Relaxed structures from a DFT study of perovskite SrHfO3 with 1 Al for Hf and 1 Ta for Hf in 8 formula units; lowest arrangement found, stress-free

They can include metastable forms, forms that only their symmetry keeps from distorting, and reference structures, such as a clean host or a free molecule. Many lattices were held, and may come from another functional. Learned potentials proposed many of the starting structures, and made any amorphous part.

A crystal, started in the perovskite structure (AlHf6Sr8TaO24), loosely relaxed in PBEsol with the lattice free:
{"group": "P-1", "cell": {"a": 8.046, "b": 8.055, "c": 8.067, "alpha": 90.03, "beta": 90.07, "gamma": 90.07}, "sites": [["Al", "1a", 0, 0, 0], ["Hf", "1b", 0, 0, 0.5], ["Hf", "1c", 0, 0.5, 0], ["Hf", "1d", 0.5, 0, 0], ["Hf", "1f", 0.5, 0, 0.5], ["Hf", "1g", 0, 0.5, 0.5], ["Hf", "1h", 0.5, 0.5, 0.5], ["O", "2i", 0.0087, 0.7566, 0.0027], ["O", "2i", 0.0113, 0.001, 0.2421], ["O", "2i", 0.048, 0.5043, 0.7509], ["O", "2i", 0.0499, 0.2502, 0.5002], ["O", "2i", 0.2433, 0.006, 0.9866], ["O", "2i", 0.25, 0.9474, 0.5096], ["O", "2i", 0.2507, 0.5414, 0.4512], ["O", "2i", 0.2569, 0.4881, 0.0409], ["O", "2i", 0.4495, 0.2507, 0.5362], ["O", "2i", 0.4615, 0.5407, 0.7588], ["O", "2i", 0.4835, 0.0412, 0.2492], ["O", "2i", 0.4926, 0.7432, 0.0419], ["Sr", "2i", 0.2351, 0.242, 0.7631], ["Sr", "2i", 0.2354, 0.7647, 0.7615], ["Sr", "2i", 0.2412, 0.7684, 0.2412], ["Sr", "2i", 0.2446, 0.2472, 0.2518], ["Ta", "1e", 0.5, 0.5, 0]]}

A crystal, started in the perovskite structure (AlHf6Sr8TaO24), loosely relaxed in PBEsol with the lattice free:
{"group": "R-3", "cell": {"a": 11.4, "c": 13.933}, "sites": [["Al", "3a", 0, 0, 0], ["Hf", "9d", 0, 0.5, 0.5], ["Hf", "9e", 0, 0.5, 0], ["O", "18f", 0.0118, 0.7836, 0.7374], ["O", "18f", 0.0153, 0.7311, 0.2355], ["O", "18f", 0.0391, 0.8796, 0.417], ["O", "18f", 0.0754, 0.1622, 0.9198], ["Sr", "6c", 0, 0, 0.2444], ["Sr", "18f", 0.0182, 0.5067, 0.7471], ["Ta", "3b", 0, 0, 0.5]]}

A crystal, started in the perovskite structure (AlHf6Sr8TaO24), relaxed in PBEsol with the lattice free:
{"group": "P-1", "cell": {"a": 8.049, "b": 8.051, "c": 8.07, "alpha": 90.06, "beta": 90.07, "gamma": 90.06}, "sites": [["Al", "1h", 0.5, 0.5, 0.5], ["Hf", "1a", 0, 0, 0], ["Hf", "1b", 0, 0, 0.5], ["Hf", "1c", 0, 0.5, 0], ["Hf", "1d", 0.5, 0, 0], ["Hf", "1f", 0.5, 0, 0.5], ["Hf", "1g", 0, 0.5, 0.5], ["O", "2i", 0.0035, 0.4492, 0.7506], ["O", "2i", 0.0098, 0.2502, 0.4524], ["O", "2i", 0.0357, 0.7485, 0.949], ["O", "2i", 0.0496, 0.959, 0.2503], ["O", "2i", 0.2503, 0.9953, 0.551], ["O", "2i", 0.2514, 0.0455, 0.9581], ["O", "2i", 0.2564, 0.4593, 0.0083], ["O", "2i", 0.2597, 0.5079, 0.4962], ["O", "2i", 0.4521, 0.0075, 0.2493], ["O", "2i", 0.4566, 0.7433, 0.0033], ["O", "2i", 0.4932, 0.5036, 0.7532], ["O", "2i", 0.4944, 0.2597, 0.5062], ["Sr", "2i", 0.2482, 0.2476, 0.2505], ["Sr", "2i", 0.2559, 0.2593, 0.7331], ["Sr", "2i", 0.2619, 0.7364, 0.2609], ["Sr", "2i", 0.262, 0.7428, 0.7366], ["Ta", "1e", 0.5, 0.5, 0]]}

A crystal, started in the perovskite structure (AlHf6Sr8TaO24), relaxed in r2SCAN+rVV10 with the lattice free:
{"group": "P-1", "cell": {"a": 8.055, "b": 8.056, "c": 8.075, "alpha": 90.09, "beta": 90.1, "gamma": 90.09}, "sites": [["Al", "1h", 0.5, 0.5, 0.5], ["Hf", "1a", 0, 0, 0], ["Hf", "1b", 0, 0, 0.5], ["Hf", "1c", 0, 0.5, 0], ["Hf", "1d", 0.5, 0, 0], ["Hf", "1f", 0.5, 0, 0.5], ["Hf", "1g", 0, 0.5, 0.5], ["O", "2i", 0.0033, 0.4516, 0.7506], ["O", "2i", 0.0082, 0.2503, 0.4543], ["O", "2i", 0.0347, 0.7485, 0.9511], ["O", "2i", 0.0476, 0.9599, 0.2503], ["O", "2i", 0.2504, 0.9962, 0.5484], ["O", "2i", 0.2515, 0.043, 0.9588], ["O", "2i", 0.2566, 0.4611, 0.0076], ["O", "2i", 0.2602, 0.5063, 0.4961], ["O", "2i", 0.4542, 0.0075, 0.2493], ["O", "2i", 0.4588, 0.7432, 0.0037], ["O", "2i", 0.4938, 0.5038, 0.7532], ["O", "2i", 0.4953, 0.2602, 0.5057], ["Sr", "2i", 0.2494, 0.2493, 0.2523], ["Sr", "2i", 0.2561, 0.2591, 0.7338], ["Sr", "2i", 0.2612, 0.7369, 0.2611], ["Sr", "2i", 0.2618, 0.7431, 0.7373], ["Ta", "1e", 0.5, 0.5, 0]]}

A crystal, started in the perovskite structure (AlHf6Sr8TaO24), relaxed in LDA with the lattice free:
{"group": "P-1", "cell": {"a": 7.98, "b": 7.983, "c": 7.998, "alpha": 90.09, "beta": 90.11, "gamma": 90.1}, "sites": [["Al", "1h", 0.5, 0.5, 0.5], ["Hf", "1a", 0, 0, 0], ["Hf", "1b", 0, 0, 0.5], ["Hf", "1c", 0, 0.5, 0], ["Hf", "1d", 0.5, 0, 0], ["Hf", "1f", 0.5, 0, 0.5], ["Hf", "1g", 0, 0.5, 0.5], ["O", "2i", 0.003, 0.4467, 0.7506], ["O", "2i", 0.0095, 0.2502, 0.4502], ["O", "2i", 0.0371, 0.7486, 0.9471], ["O", "2i", 0.0517, 0.958, 0.2503], ["O", "2i", 0.2503, 0.9958, 0.5535], ["O", "2i", 0.2514, 0.0479, 0.9571], ["O", "2i", 0.2563, 0.457, 0.0081], ["O", "2i", 0.26, 0.5078, 0.4964], ["O", "2i", 0.4498, 0.007, 0.2493], ["O", "2i", 0.4541, 0.7434, 0.0026], ["O", "2i", 0.4933, 0.5031, 0.7523], ["O", "2i", 0.4946, 0.2599, 0.5057], ["Sr", "2i", 0.2477, 0.247, 0.2499], ["Sr", "2i", 0.256, 0.2601, 0.7324], ["Sr", "2i", 0.2626, 0.7357, 0.2609], ["Sr", "2i", 0.2627, 0.7426, 0.7358], ["Ta", "1e", 0.5, 0.5, 0]]}
